Relaxed structures from a DFT study of these cases:
- tetrakis(dimethylamido)hafnium adsorbed on a full inhibitor layer of chlorotrimethylsilane (bound by SiMe3Cl + H* → SiC3H9* + HCl; 2.5 per nm²) on amorphous HfO2 with 6.7 OH per nm²
- the reaction Hf(NMe2)4 → HfC8H24N4(H)* (in which the surface's O-H bond parts, with what it took from the surface in brackets; Hf(NMe2)4 = tetrakis(dimethylamido)hafnium) at a full inhibitor layer of chlorotrimethylsilane (bound by SiMe3Cl + H* → SiC3H9* + HCl; 2.5 per nm²) on amorphous HfO2 with 6.7 OH per nm²
- the reaction O-H* + Hf(NMe2)4 → O-Hf(NMe2)3* + HNMe2 (Hf(NMe2)4 = tetrakis(dimethylamido)hafnium) at a full inhibitor layer of chlorotrimethylsilane (bound by SiMe3Cl + H* → SiC3H9* + HCl; 2.5 per nm²) on amorphous HfO2 with 6.7 OH per nm²
- the reaction O-[C3H9Si]* + Hf(NMe2)4 → O-Hf(NMe2)3* + [C3H9Si]NMe2 (Hf(NMe2)4 = tetrakis(dimethylamido)hafnium) at a full inhibitor layer of chlorotrimethylsilane (bound by SiMe3Cl + H* → SiC3H9* + HCl; 2.5 per nm²) on amorphous HfO2 with 6.7 OH per nm²
- tetrakis(dimethylamido)hafnium adsorbed on a full inhibitor layer of chlorotrimethylsilane (bound by SiMe3Cl + H* → SiC3H9* + HCl; 2.5 per nm²), less one molecule per cell, on amorphous HfO2 with 6.7 OH per nm²
- the reaction O-H* + Hf(NMe2)4 → O-Hf(NMe2)3* + HNMe2 (Hf(NMe2)4 = tetrakis(dimethylamido)hafnium) at a full inhibitor layer of chlorotrimethylsilane (bound by SiMe3Cl + H* → SiC3H9* + HCl; 2.5 per nm²), less one molecule per cell, on amorphous HfO2 with 6.7 OH per nm²
- the reaction Hf(NMe2)4 → HfC8H24N4(H)* (in which the surface's O-H bond parts, with what it took from the surface in brackets; Hf(NMe2)4 = tetrakis(dimethylamido)hafnium) at a full inhibitor layer of chlorotrimethylsilane (bound by SiMe3Cl + H* → SiC3H9* + HCl; 2.5 per nm²), less one molecule per cell, on amorphous HfO2 with 6.7 OH per nm²
- the reaction O-[C3H9Si]* + Hf(NMe2)4 → O-Hf(NMe2)3* + [C3H9Si]NMe2 (Hf(NMe2)4 = tetrakis(dimethylamido)hafnium) at a full inhibitor layer of chlorotrimethylsilane (bound by SiMe3Cl + H* → SiC3H9* + HCl; 2.5 per nm²), less one molecule per cell, on amorphous HfO2 with 6.7 OH per nm²

They can include metastable forms and reference structures, such as a clean host or a free molecule. Learned potentials proposed many of the starting structures, and made any amorphous part.

A slab (C14H54Hf29N4O63Si2), relaxed in r2SCAN+rVV10 with the first 49 atoms held:
166
Lattice="11.0452 0 0 -0.3012 10.8186 0 0 0 32.5" pbc="T T F"
H 3.936 6.808 6
O 4.147 7.473 6.655
H 0.503 1.544 7.021
H 2.618 3.776 7.005
O 1.034 0.885 7.479
O 1.971 3.436 7.627
H 6.892 8.544 7.691
O 1.544 9.102 7.869
O 9.528 8.735 8.066
Hf 3.057 7.979 8.209
H 4.377 10.627 8.22
O 2.018 6.307 8.3
O 4.565 9.685 8.312
O 6.901 8.257 8.61
Hf -0.088 9.996 8.559
O 10.165 4.413 8.75
Hf 2.333 1.742 8.914
O 4.261 1.958 8.916
Hf 1.026 4.792 8.981
H 6.879 6.044 8.958
O 9.872 0.572 9.287
O 6.962 5.309 9.578
O 7.571 2.533 9.751
Hf 8.725 8.243 9.782
O 1.72 0.124 9.932
Hf 5.617 9.168 10.042
O 1.548 3.061 10.13
Hf 8.717 4.309 10.109
O 3.958 7.954 10.117
Hf 5.618 2.347 10.356
O 9.403 6.454 10.389
O 10.53 9.066 10.431
O 5.564 0.263 10.567
Hf 8.797 1.012 10.78
O 7.66 9.826 10.836
O 0.983 5.385 10.872
O 5.046 4.194 10.951
O 6.887 7.56 10.973
O 9.74 2.813 11.216
Hf 6.206 5.764 11.69
O 1.466 8.172 11.661
Hf 0.733 10.249 11.7
Hf -0.152 6.857 11.828
Hf 0.517 3.438 11.92
O 7.726 4.499 11.956
O 4.279 2.079 12.061
O 6.846 1.814 12.203
Hf 3.387 7.977 12.179
O 5.192 9.052 12.168
O 9.96 0.169 12.263
O 0.985 1.481 12.34
O 4.176 6.112 12.339
O 2.792 10.176 12.543
Hf 5.159 0.3 12.629
O 10.296 5.039 12.596
Hf 7.389 8.704 12.738
Hf 4.038 3.988 12.793
O 9.407 8.096 12.783
O 2.089 3.902 13.159
O 6.745 6.889 13.468
O 6.697 10.465 13.477
Hf 7.487 3.135 13.606
O 5.791 4.276 13.617
O 0.45 9.909 13.729
O 0.377 6.882 13.919
Hf 10.795 1.07 13.992
O -0.063 3.161 14.227
O 3.011 8.106 14.239
O 8.868 1.739 14.255
O 4.436 0.127 14.518
Hf 10.221 5.16 14.581
Hf 10.154 8.599 14.747
O 8.278 4.702 14.811
O 7.953 8.775 14.825
Hf 2.251 10.081 14.753
H 5.794 4.875 14.945
Hf 7.916 0.14 15.129
O 1.575 1.231 15.077
O 6.569 1.876 15.077
O 3.199 5.2 15.055
O 3.914 2.856 15.176
Hf 1.863 3.341 15.156
Hf 7.407 6.702 15.365
Hf 1.921 6.804 15.38
O 9.635 10.531 15.395
O 9.445 6.844 15.625
O 0.747 5.064 15.809
O 5.874 5.321 15.87
O 0.988 8.62 15.858
Hf 4.918 1.343 16.042
O 3.123 10.683 16.697
O 6.219 10.692 16.652
Hf 4.18 4.689 16.831
O 6.546 7.752 16.865
H 6.119 9.749 16.902
O 2.391 3.545 17.234
O 2.997 6.515 17.157
H 10.274 3.052 17.338
H 0.075 1.493 17.398
H 5.888 7.277 17.387
H 2.536 10.701 17.459
O 5.039 2.793 17.575
H 9.392 9.229 17.606
C 10.9 2.405 17.96
H 3.101 6.965 17.998
H 0.65 10.248 18.017
H 7.683 4.206 18.211
H 8.13 5.915 18.247
H 9.992 7.712 18.308
H 5.513 2.827 18.409
Si 1.401 3.285 18.54
O 4.926 5.424 18.541
H 0.404 5.544 18.642
C 9.555 8.691 18.553
H 1.171 8.715 18.702
H 8.269 0.404 18.845
H 10.299 2.115 18.829
C 7.765 5.085 18.86
H 8.561 8.506 18.985
C 0.675 9.665 18.951
H 2.876 1.414 19.244
H 6.594 0.069 19.298
C 0.938 4.9 19.345
N 10.392 9.449 19.463
C 7.523 0.555 19.631
H 8.536 4.878 19.608
H 6.31 7.976 19.603
H 7.326 1.64 19.689
H 1.822 5.435 19.701
Si 6.118 5.503 19.657
H 1.281 10.199 19.686
C 2.345 2.222 19.753
H 0.289 4.723 20.208
H 3.092 2.813 20.288
C 6.153 7.225 20.383
H 1.672 1.771 20.488
H 5.74 3.231 20.659
N 7.984 0.027 20.893
H 9.899 6.865 20.856
H 5.203 7.453 20.876
C 5.764 4.265 21.019
H 6.948 7.357 21.122
Hf 9.486 9.945 21.2
H 4.798 4.467 21.488
H 5.748 10.401 21.627
H 6.529 4.311 21.8
C 6.964 0.123 21.915
C 9.648 6.896 21.919
H 6.68 1.168 22.11
H 9.693 2.152 22.128
H 8.796 6.217 22.084
N 10.924 0.461 22.239
H 0.374 2.52 22.305
N 9.35 8.248 22.336
H 10.501 6.475 22.476
H 1.974 0.577 22.555
C 10.619 1.827 22.606
H 0.988 9.763 22.61
H 7.012 10.515 22.86
C 0.796 10.81 22.869
H 10.498 1.939 23.695
C 8.992 8.311 23.737
H 1.042 0.053 23.967
H 8.059 7.766 23.952
H 8.851 9.348 24.057
H 9.776 7.879 24.377

A slab (C6H30Hf28O63Si2), relaxed in r2SCAN+rVV10 with the first 49 atoms held:
129
Lattice="11.0452 0 0 -0.3012 10.8186 0 0 0 30" pbc="T T F"
H 3.936 6.808 6
O 4.147 7.473 6.655
H 0.503 1.544 7.021
H 2.618 3.776 7.005
O 1.034 0.885 7.479
O 1.971 3.436 7.627
H 6.892 8.544 7.691
O 1.544 9.102 7.87
O 9.528 8.735 8.066
Hf 3.057 7.979 8.209
H 4.377 10.627 8.22
O 2.018 6.307 8.3
O 4.565 9.685 8.312
O 6.901 8.257 8.61
Hf -0.088 9.996 8.559
O 10.165 4.413 8.75
Hf 2.333 1.742 8.914
O 4.261 1.958 8.916
Hf 1.026 4.792 8.981
H 6.879 6.044 8.958
O 9.872 0.572 9.287
O 6.962 5.309 9.578
O 7.571 2.533 9.751
Hf 8.725 8.243 9.782
O 1.72 0.124 9.932
Hf 5.617 9.168 10.042
O 1.548 3.061 10.13
Hf 8.717 4.309 10.109
O 3.958 7.954 10.117
Hf 5.618 2.347 10.356
O 9.403 6.454 10.389
O 10.53 9.066 10.431
O 5.564 0.263 10.567
Hf 8.797 1.012 10.78
O 7.66 9.826 10.836
O 0.983 5.385 10.872
O 5.046 4.194 10.951
O 6.887 7.56 10.973
O 9.74 2.813 11.216
Hf 6.206 5.764 11.69
O 1.466 8.172 11.661
Hf 0.733 10.249 11.7
Hf -0.152 6.857 11.828
Hf 0.517 3.438 11.92
O 7.726 4.499 11.956
O 4.279 2.079 12.061
O 6.846 1.814 12.203
Hf 3.387 7.977 12.179
O 5.192 9.052 12.168
O 9.966 0.176 12.262
O 0.996 1.491 12.349
O 4.181 6.122 12.351
Hf 5.159 0.299 12.628
O 10.291 5.044 12.6
O 2.785 10.187 12.551
Hf 7.385 8.704 12.742
Hf 4.044 3.956 12.823
O 9.408 8.103 12.792
O 2.074 3.993 13.152
O 6.751 6.897 13.472
O 6.702 10.471 13.481
Hf 7.493 3.151 13.591
O 5.812 4.312 13.608
O 0.446 9.914 13.732
O 0.382 6.885 13.924
Hf 10.787 1.071 13.993
O -0.058 3.162 14.212
O 3.001 8.112 14.243
O 8.861 1.744 14.272
O 4.47 0.063 14.529
Hf 10.233 5.162 14.585
Hf 10.146 8.614 14.75
O 8.292 4.706 14.827
O 7.945 8.779 14.836
Hf 2.249 10.084 14.757
O 3.879 2.8 14.874
O 6.546 1.902 15.042
H 5.794 4.889 14.95
Hf 7.898 0.154 15.142
O 1.558 1.235 15.081
Hf 1.873 3.339 15.113
O 3.222 5.232 15.118
Hf 7.431 6.712 15.375
Hf 1.905 6.822 15.378
O 9.62 10.536 15.4
O 9.468 6.852 15.628
O 0.765 5.046 15.815
O 5.879 5.337 15.874
O 0.99 8.64 15.869
Hf 4.86 1.426 15.956
O 6.507 0.001 16.694
O 3.097 10.774 16.69
Hf 4.187 4.838 16.886
O 6.657 7.687 16.946
H 6.069 9.913 17.019
O 2.54 3.452 17.172
O 2.932 6.579 17.204
H 0.028 1.584 17.305
H 10.396 3.228 17.348
H 2.781 0.067 17.418
O 5.131 2.948 17.451
H 6.048 7.217 17.53
H 6.04 3.085 17.743
C 10.965 2.486 17.914
H 3.023 7.086 18.013
H 7.807 4.749 18.065
Si 1.572 3.141 18.494
O 4.972 5.613 18.557
H 10.362 2.216 18.787
H 0.859 5.474 18.854
H 7.455 3.385 19.143
C 7.576 4.474 19.099
H 2.137 0.825 19.25
C 2.409 1.841 19.549
H 3.496 1.933 19.494
C 1.356 4.716 19.463
H 7.145 7.638 19.597
H 8.464 4.704 19.695
H 2.319 5.117 19.791
Si 6.074 5.407 19.752
H 0.749 4.539 20.356
C 6.622 7.077 20.375
H 2.117 1.945 20.597
H 5.765 7.673 20.701
H 4.962 3.447 20.78
C 5.301 4.422 21.138
H 7.299 6.977 21.229
H 4.437 4.941 21.561
H 6.012 4.248 21.95

A slab (C6H30Hf28O63Si2), relaxed in r2SCAN+rVV10 with the first 49 atoms held:
129
Lattice="11.0452 0 0 -0.3012 10.8186 0 0 0 30" pbc="T T F"
H 3.936 6.808 6
O 4.147 7.473 6.655
H 0.503 1.544 7.021
H 2.618 3.776 7.005
O 1.034 0.885 7.479
O 1.971 3.436 7.627
H 6.892 8.544 7.691
O 1.544 9.102 7.87
O 9.528 8.735 8.066
Hf 3.057 7.979 8.209
H 4.377 10.627 8.22
O 2.018 6.307 8.3
O 4.565 9.685 8.312
O 6.901 8.257 8.61
Hf -0.088 9.996 8.559
O 10.165 4.413 8.75
Hf 2.333 1.742 8.914
O 4.261 1.958 8.916
Hf 1.026 4.792 8.981
H 6.879 6.044 8.958
O 9.872 0.572 9.287
O 6.962 5.309 9.578
O 7.571 2.533 9.751
Hf 8.725 8.243 9.782
O 1.72 0.124 9.932
Hf 5.617 9.168 10.042
O 1.548 3.061 10.13
Hf 8.717 4.309 10.109
O 3.958 7.954 10.117
Hf 5.618 2.347 10.356
O 9.403 6.454 10.389
O 10.53 9.066 10.431
O 5.564 0.263 10.567
Hf 8.797 1.012 10.78
O 7.66 9.826 10.836
O 0.983 5.385 10.872
O 5.046 4.194 10.951
O 6.887 7.56 10.973
O 9.74 2.813 11.216
Hf 6.206 5.764 11.69
O 1.466 8.172 11.661
Hf 0.733 10.249 11.7
Hf -0.152 6.857 11.828
Hf 0.517 3.438 11.92
O 7.726 4.499 11.956
O 4.279 2.079 12.061
O 6.846 1.814 12.203
Hf 3.387 7.977 12.179
O 5.192 9.052 12.168
O 9.966 0.175 12.262
O 0.995 1.49 12.349
O 4.181 6.121 12.35
Hf 5.162 0.299 12.628
O 10.292 5.044 12.602
O 2.786 10.186 12.55
Hf 7.388 8.705 12.741
Hf 4.043 3.959 12.82
O 9.409 8.103 12.789
O 2.077 3.98 13.153
O 6.754 6.897 13.473
O 6.702 10.47 13.48
Hf 7.495 3.15 13.591
O 5.811 4.309 13.607
O 0.446 9.914 13.732
O 0.379 6.886 13.925
Hf 10.789 1.071 13.994
O -0.058 3.164 14.216
O 3 8.111 14.242
O 8.863 1.743 14.27
O 4.467 0.069 14.526
Hf 10.23 5.163 14.587
Hf 10.146 8.613 14.749
O 8.291 4.705 14.823
O 7.95 8.782 14.832
Hf 2.25 10.084 14.754
O 3.886 2.813 14.913
H 5.798 4.889 14.935
O 6.549 1.9 15.046
Hf 7.902 0.152 15.14
O 1.562 1.236 15.082
Hf 1.872 3.342 15.119
O 3.217 5.231 15.106
Hf 7.424 6.716 15.374
Hf 1.906 6.823 15.379
O 9.623 10.537 15.401
O 9.461 6.855 15.63
O 0.762 5.051 15.816
O 5.881 5.336 15.862
O 0.99 8.638 15.87
Hf 4.868 1.414 15.965
O 3.098 10.761 16.689
O 6.21 10.805 16.691
Hf 4.193 4.822 16.868
O 6.605 7.73 16.907
H 6.078 9.888 16.993
O 2.522 3.474 17.182
O 2.952 6.572 17.195
H 0.073 1.547 17.349
H 10.39 3.169 17.326
H 2.775 0.05 17.411
O 5.111 2.923 17.472
H 5.989 7.254 17.478
C 10.972 2.465 17.928
H 5.988 3.026 17.856
H 7.745 4.278 17.972
H 3.044 7.076 18.005
H 8.245 5.933 18.299
Si 1.545 3.203 18.504
O 5.001 5.598 18.529
H 10.362 2.207 18.799
C 7.832 5.032 18.762
H 0.765 5.534 18.751
H 2.413 0.982 19.268
C 1.256 4.808 19.403
H 8.576 4.67 19.476
C 2.411 2.007 19.647
Si 6.206 5.426 19.625
H 3.45 2.304 19.803
H 2.197 5.242 19.752
H 6.669 7.838 19.884
H 5.749 3.067 20.298
H 0.623 4.646 20.279
H 1.917 1.984 20.622
C 6.396 7.026 20.564
C 5.782 4.036 20.803
H 5.462 7.301 21.06
H 4.803 4.199 21.261
H 7.172 6.959 21.33
H 6.516 3.961 21.609

A slab (C14H54Hf29N4O63Si2), relaxed in r2SCAN+rVV10 with the first 49 atoms held:
166
Lattice="11.0452 0 0 -0.3012 10.8186 0 0 0 32.5" pbc="T T F"
H 3.936 6.808 6
O 4.147 7.473 6.655
H 0.503 1.544 7.021
H 2.618 3.776 7.005
O 1.034 0.885 7.479
O 1.971 3.436 7.627
H 6.892 8.544 7.691
O 1.544 9.102 7.869
O 9.528 8.735 8.066
Hf 3.057 7.979 8.209
H 4.377 10.627 8.22
O 2.018 6.307 8.3
O 4.565 9.685 8.312
O 6.901 8.257 8.61
Hf -0.088 9.996 8.559
O 10.165 4.413 8.75
Hf 2.333 1.742 8.914
O 4.261 1.958 8.916
Hf 1.026 4.792 8.981
H 6.879 6.044 8.958
O 9.872 0.572 9.287
O 6.962 5.309 9.578
O 7.571 2.533 9.751
Hf 8.725 8.243 9.782
O 1.72 0.124 9.932
Hf 5.617 9.168 10.042
O 1.548 3.061 10.13
Hf 8.717 4.309 10.109
O 3.958 7.954 10.117
Hf 5.618 2.347 10.356
O 9.403 6.454 10.389
O 10.53 9.066 10.431
O 5.564 0.263 10.567
Hf 8.797 1.012 10.78
O 7.66 9.826 10.836
O 0.983 5.385 10.872
O 5.046 4.194 10.951
O 6.887 7.56 10.973
O 9.74 2.813 11.216
Hf 6.206 5.764 11.69
O 1.466 8.172 11.661
Hf 0.733 10.249 11.7
Hf -0.152 6.857 11.828
Hf 0.517 3.438 11.92
O 7.726 4.499 11.956
O 4.279 2.079 12.061
O 6.846 1.814 12.203
Hf 3.387 7.977 12.179
O 5.192 9.052 12.168
O 9.937 0.171 12.263
O 0.974 1.47 12.327
O 4.18 6.112 12.339
Hf 5.19 0.309 12.646
O 10.277 5.037 12.576
O 2.786 10.18 12.555
Hf 4.048 3.995 12.795
O 9.396 8.103 12.806
Hf 7.383 8.695 12.753
O 2.102 3.87 13.146
O 6.751 6.87 13.486
O 6.712 10.45 13.498
Hf 7.473 3.128 13.611
O 5.78 4.273 13.667
O 0.432 9.89 13.716
O 0.382 6.857 13.896
Hf 10.758 1.061 13.971
O -0.067 3.153 14.171
O 3.027 8.09 14.227
O 8.854 1.759 14.329
O 4.471 0.047 14.539
Hf 10.218 5.138 14.555
Hf 2.243 10.065 14.722
O 8.256 4.718 14.826
Hf 10.147 8.602 14.766
O 7.901 8.73 14.882
O 6.505 1.839 14.979
H 5.767 4.939 15.041
O 3.213 5.149 15.023
O 1.544 1.204 15.057
Hf 1.858 3.293 15.129
Hf 7.895 0.12 15.195
O 3.887 2.789 15.261
Hf 1.932 6.769 15.331
Hf 7.437 6.69 15.384
O 9.62 10.516 15.354
O 9.454 6.816 15.577
O 0.758 5.043 15.764
O 0.994 8.591 15.828
O 5.84 5.397 15.956
Hf 4.975 1.27 16.061
H 10.713 2.304 16.697
O 3.058 10.673 16.671
Hf 4.115 4.613 16.838
O 6.402 10.756 16.828
O 2.988 6.495 17.106
O 2.328 3.511 17.235
O 6.819 7.621 17.222
H 2.681 0.042 17.328
H 9.955 3.792 17.304
O 5.092 2.806 17.512
C 10.576 2.937 17.58
H 10.674 7.528 17.607
H 0.094 9.829 17.638
H 6.17 7.048 17.652
H 4.521 9.477 17.813
H 7.406 1.941 17.937
H 2.911 6.809 18.008
H 10.242 0.188 18.197
H 9.153 6.893 18.239
N 9.263 9.009 18.175
H 10.008 2.321 18.277
H 5.695 2.851 18.258
C 9.878 7.702 18.339
Si 1.149 3.4 18.395
C 10.321 10.001 18.351
Hf 7.253 9.495 18.524
H 7.356 4.416 18.691
O 4.522 5.193 18.733
H 0.735 5.807 18.676
H 5.08 0.779 18.819
N 4.792 9.491 18.797
H 1.465 1.031 19.018
C 7.632 1.856 19.001
H 4.444 7.437 19.148
H 3.515 0.035 19.228
H 8.417 2.583 19.229
C 1.002 4.989 19.347
H 10.351 7.62 19.331
H 2.988 8.477 19.259
C 4.298 10.766 19.328
N 8.024 0.522 19.362
H 7.321 6.016 19.407
H 10.75 9.944 19.366
C 1.575 1.988 19.535
C 4.067 8.407 19.464
H 6.766 2.194 19.595
C 7.138 4.959 19.613
H 1.945 5.239 19.842
H 2.587 2.06 19.929
H 4.659 2.398 20.135
Si 5.339 4.846 20.106
H 0.224 4.917 20.112
H 4.835 0.024 20.386
H 9.709 1.249 20.403
H 0.886 1.963 20.384
H 7.85 4.645 20.38
H 8.684 7.204 20.357
H 4.208 8.491 20.538
N 7.19 8.698 20.479
C 8.825 0.614 20.572
C 4.808 3.205 20.848
H 8.876 10.456 20.895
C 8.17 7.818 21.087
H 6.026 10.296 21.225
H 5.516 6.996 21.31
H 8.264 1.072 21.401
H 3.859 3.358 21.371
C 5.02 6.047 21.493
H 5.536 2.87 21.592
H 3.952 6.226 21.643
H 8.937 8.387 21.643
C 6.512 9.384 21.566
H 7.704 7.136 21.815
H 5.765 8.762 22.084
H 7.232 9.69 22.339
H 5.415 5.631 22.423

A slab (C12H47Hf29N3O63Si2), relaxed in r2SCAN+rVV10 with the first 49 atoms held:
156
Lattice="11.0452 0 0 -0.3012 10.8186 0 0 0 32.5" pbc="T T F"
H 3.936 6.808 6
O 4.147 7.473 6.655
H 0.503 1.544 7.021
H 2.618 3.776 7.005
O 1.034 0.885 7.479
O 1.971 3.436 7.627
H 6.892 8.544 7.691
O 1.544 9.102 7.869
O 9.528 8.735 8.066
Hf 3.057 7.979 8.209
H 4.377 10.627 8.22
O 2.018 6.307 8.3
O 4.565 9.685 8.312
O 6.901 8.257 8.61
Hf -0.088 9.996 8.559
O 10.165 4.413 8.75
Hf 2.333 1.742 8.914
O 4.261 1.958 8.916
Hf 1.026 4.792 8.981
H 6.879 6.044 8.958
O 9.872 0.572 9.287
O 6.962 5.309 9.578
O 7.571 2.533 9.751
Hf 8.725 8.243 9.782
O 1.72 0.124 9.932
Hf 5.617 9.168 10.042
O 1.548 3.061 10.13
Hf 8.717 4.309 10.109
O 3.958 7.954 10.117
Hf 5.618 2.347 10.356
O 9.403 6.454 10.389
O 10.53 9.066 10.431
O 5.564 0.263 10.567
Hf 8.797 1.012 10.78
O 7.66 9.826 10.836
O 0.983 5.385 10.872
O 5.046 4.194 10.951
O 6.887 7.56 10.973
O 9.74 2.813 11.216
Hf 6.206 5.764 11.69
O 1.466 8.172 11.661
Hf 0.733 10.249 11.7
Hf -0.152 6.857 11.828
Hf 0.517 3.438 11.92
O 7.726 4.499 11.956
O 4.279 2.079 12.061
O 6.846 1.814 12.203
Hf 3.387 7.977 12.179
O 5.192 9.052 12.168
O 9.965 0.177 12.256
O 0.998 1.488 12.338
O 4.187 6.121 12.352
Hf 5.176 0.301 12.637
O 10.277 5.042 12.587
O 2.787 10.188 12.565
Hf 7.386 8.694 12.746
Hf 4.056 3.957 12.825
O 9.402 8.108 12.804
O 2.091 3.981 13.145
O 6.758 6.878 13.484
O 6.72 10.462 13.454
Hf 7.478 3.158 13.586
O 5.799 4.318 13.657
O 0.442 9.902 13.726
O 0.375 6.871 13.913
Hf 10.785 1.073 13.977
O -0.045 3.165 14.18
O 3.012 8.089 14.235
O 8.875 1.791 14.278
O 4.51 0 14.545
Hf 10.225 5.154 14.57
Hf 2.253 10.073 14.749
O 8.265 4.729 14.836
Hf 10.141 8.613 14.765
O 3.874 2.747 14.935
O 7.912 8.75 14.869
O 6.516 1.87 14.962
Hf 7.904 0.179 15.12
O 1.551 1.217 15.064
Hf 1.869 3.321 15.105
H 5.746 4.93 15.082
O 3.215 5.177 15.143
Hf 7.437 6.691 15.375
Hf 1.913 6.793 15.355
O 9.614 10.538 15.365
O 9.458 6.837 15.602
O 0.753 5.043 15.792
O 0.999 8.615 15.84
Hf 4.894 1.384 15.959
O 5.835 5.396 15.987
O 3.097 10.773 16.674
O 6.465 10.807 16.781
H 10.79 1.799 16.909
Hf 4.106 4.776 16.966
O 6.756 7.665 17.116
O 2.436 3.439 17.188
H 10.186 3.453 17.202
O 2.914 6.572 17.186
H 2.812 0.065 17.428
O 5.095 2.894 17.451
C 10.714 2.606 17.644
H 6.163 7.146 17.677
H 0.072 9.296 17.709
H 4.373 8.852 17.934
H 5.892 2.981 17.983
H 2.929 7.053 18.018
H 10.277 7.046 18.053
H 10.133 10.674 18.23
Hf 7.221 9.6 18.252
Si 1.324 3.074 18.383
N 9.156 8.816 18.351
C 10.36 9.627 18.431
H 10.084 2.214 18.451
H 8.616 6.793 18.601
C 9.483 7.448 18.702
O 4.588 5.345 18.812
H 1.572 0.66 18.858
H 0.615 5.363 18.861
H 6.278 1.24 19.041
C 4.383 8.88 19.027
H 3.045 1.538 19.342
C 1.955 1.578 19.316
H 7.616 2.392 19.297
H 3.753 9.733 19.335
H 3.882 7.971 19.395
H -0.219 9.567 19.429
N 8.105 0.323 19.513
C 1.088 4.574 19.452
N 5.731 8.998 19.535
C 7.182 1.426 19.63
H 9.843 7.369 19.742
H 2.033 4.965 19.83
H 7.379 4.989 20.048
H 4.982 2.642 20.213
H 1.6 1.569 20.35
H 0.441 4.357 20.306
Si 4.931 5.148 20.407
H 6.878 6.656 20.36
H 9.795 1.202 20.468
C 9.074 0.374 20.582
H 9.339 10.265 20.639
H 6.859 1.572 20.67
C 6.719 5.615 20.656
C 4.613 3.378 20.925
H 3.54 3.213 21.043
C 5.76 9.219 20.966
H 3.585 7.153 21.221
H 5.195 10.123 21.25
H 6.787 9.348 21.313
H 5.33 8.379 21.522
H 8.58 0.525 21.554
C 3.822 6.144 21.552
H 7.028 5.507 21.699
H 2.878 5.624 21.727
H 5.081 3.172 21.892
H 4.319 6.234 22.523

A slab (C6H30Hf28O63Si2), relaxed in r2SCAN+rVV10 with the first 49 atoms held:
129
Lattice="11.0452 0 0 -0.3012 10.8186 0 0 0 30" pbc="T T F"
H 3.936 6.808 6
O 4.147 7.473 6.655
H 0.503 1.544 7.021
H 2.618 3.776 7.005
O 1.034 0.885 7.479
O 1.971 3.436 7.627
H 6.892 8.544 7.691
O 1.544 9.102 7.87
O 9.528 8.735 8.066
Hf 3.057 7.979 8.209
H 4.377 10.627 8.22
O 2.018 6.307 8.3
O 4.565 9.685 8.312
O 6.901 8.257 8.61
Hf -0.088 9.996 8.559
O 10.165 4.413 8.75
Hf 2.333 1.742 8.914
O 4.261 1.958 8.916
Hf 1.026 4.792 8.981
H 6.879 6.044 8.958
O 9.872 0.572 9.287
O 6.962 5.309 9.578
O 7.571 2.533 9.751
Hf 8.725 8.243 9.782
O 1.72 0.124 9.932
Hf 5.617 9.168 10.042
O 1.548 3.061 10.13
Hf 8.717 4.309 10.109
O 3.958 7.954 10.117
Hf 5.618 2.347 10.356
O 9.403 6.454 10.389
O 10.53 9.066 10.431
O 5.564 0.263 10.567
Hf 8.797 1.012 10.78
O 7.66 9.826 10.836
O 0.983 5.385 10.872
O 5.046 4.194 10.951
O 6.887 7.56 10.973
O 9.74 2.813 11.216
Hf 6.206 5.764 11.69
O 1.466 8.172 11.661
Hf 0.733 10.249 11.7
Hf -0.152 6.857 11.828
Hf 0.517 3.438 11.92
O 7.726 4.499 11.956
O 4.279 2.079 12.061
O 6.846 1.814 12.203
Hf 3.387 7.977 12.179
O 5.192 9.052 12.168
O 9.966 0.177 12.262
O 0.996 1.491 12.35
O 4.181 6.122 12.353
Hf 5.161 0.299 12.631
O 10.288 5.043 12.597
O 2.787 10.187 12.551
Hf 7.386 8.702 12.741
Hf 4.046 3.957 12.824
O 9.407 8.103 12.79
O 2.077 3.989 13.154
O 6.751 6.895 13.472
O 6.705 10.47 13.477
Hf 7.489 3.15 13.592
O 5.809 4.31 13.619
O 0.445 9.913 13.731
O 0.379 6.883 13.919
Hf 10.788 1.071 13.994
O -0.057 3.163 14.212
O 3.001 8.109 14.239
O 8.862 1.746 14.276
O 4.47 0.057 14.531
Hf 10.229 5.161 14.581
Hf 10.146 8.613 14.749
O 8.288 4.709 14.825
O 7.943 8.776 14.837
Hf 2.249 10.083 14.755
O 3.879 2.797 14.897
O 6.543 1.892 15.035
H 5.788 4.892 14.976
Hf 7.899 0.152 15.139
O 1.561 1.234 15.079
Hf 1.874 3.341 15.117
O 3.219 5.225 15.126
Hf 7.433 6.71 15.372
Hf 1.906 6.818 15.368
O 9.62 10.534 15.397
O 9.467 6.852 15.624
O 0.757 5.048 15.812
O 5.875 5.347 15.894
O 0.989 8.636 15.866
Hf 4.866 1.417 15.963
O 3.094 10.76 16.695
O 6.211 10.809 16.696
Hf 4.181 4.837 16.903
O 6.663 7.696 16.948
H 6.079 9.897 17.008
H 10.474 2.822 17.234
O 2.509 3.494 17.18
O 2.949 6.608 17.185
H 2.767 0.041 17.415
H 0.29 1.295 17.457
O 5.091 2.923 17.461
H 6.102 7.177 17.535
C 0.036 2.243 17.939
H 5.901 3.038 17.965
H 2.99 7.153 17.974
Si 1.541 3.197 18.501
H 0.455 5.412 18.558
O 4.903 5.504 18.636
H 10.442 2.021 18.799
H 4.416 8.51 19.154
H 2.829 1.223 19.336
C 1.017 4.809 19.275
H 7.318 7.315 19.491
H 1.881 5.393 19.601
C 2.541 2.203 19.724
H 3.463 2.734 19.973
H 3.069 7.73 20.013
C 4.152 7.897 20.023
Si 5.122 6.288 20.052
H 0.386 4.636 20.151
H 7.526 5.748 20.277
C 6.935 6.667 20.284
H 1.984 2.041 20.651
H 4.364 8.497 20.912
H 7.112 7.166 21.24
H 3.465 4.974 21.37
H 5.083 4.288 21.514
C 4.523 5.226 21.467
H 4.656 5.736 22.425
